Nb4SnC3 (P63/mmc)

This crystal was built from Nb4GaC3 (P63/mmc; itself a constructed crystal) by replacing Ga by Sn.

We optimised the atoms and lattice with plane-wave r2SCAN in VASP, keeping the symmetry. For comparison we relaxed it with PBEsol (VASP) and the machine-learned potential PET-OMAD-S.

Computing times, on virtual CPUs of a shared Intel Xeon server
Method | k-points | One run
r2SCAN (VASP) | 13×13×2 | not given
r2SCAN (GPAW) | 13×13×2 | 10 min on 8 CPUs
PBEsol (VASP) | 13×13×2 | not given
r2SCAN+rVV10 (VASP) | 13×13×2 | not given
TM (VASP) | 13×13×2 | not given
PET-OMAD-S | n/a | under 1 s on 1 CPU
One run is the wall time to compute the 16-atom cell from scratch, at fixed geometry with those k-points, plus any analysis of its bands, orbitals and charges, which differs between methods.

The formation energy's elemental references include diamond-cubic C. The density of states is a broadened average over interpolated bands, and can be 20% or more from the value at the Fermi level itself.

Property | r2SCAN | PBEsol | PET-OMAD-S
Formation energy (eV/atom) | −0.628 | −0.612 | −0.594
Volume per atom (Å³) | 13.52 | 13.22 | 13.25
Bulk modulus (GPa) | n/a | n/a | 197
Density of states within 0.4 eV of E_F (states/eV per atom) | 0.40 | 0.40 | n/a

It has no band gap in r2SCAN, and the states at the Fermi level are mainly Nb d.

At 0 K, PET-OMAD-S finds no imaginary vibration in a supercell of 64 atoms.

Hexagonal, P63/mmc (No. 194), with a = 3.188 Å, c = 24.578 Å
C 2a (0, 0, 0), 4f (2/3, 1/3, 0.1059)
Sn 2c (1/3, 2/3, 1/4)
Nb 4e (0, 0, 0.1528), 4f (1/3, 2/3, 0.0541)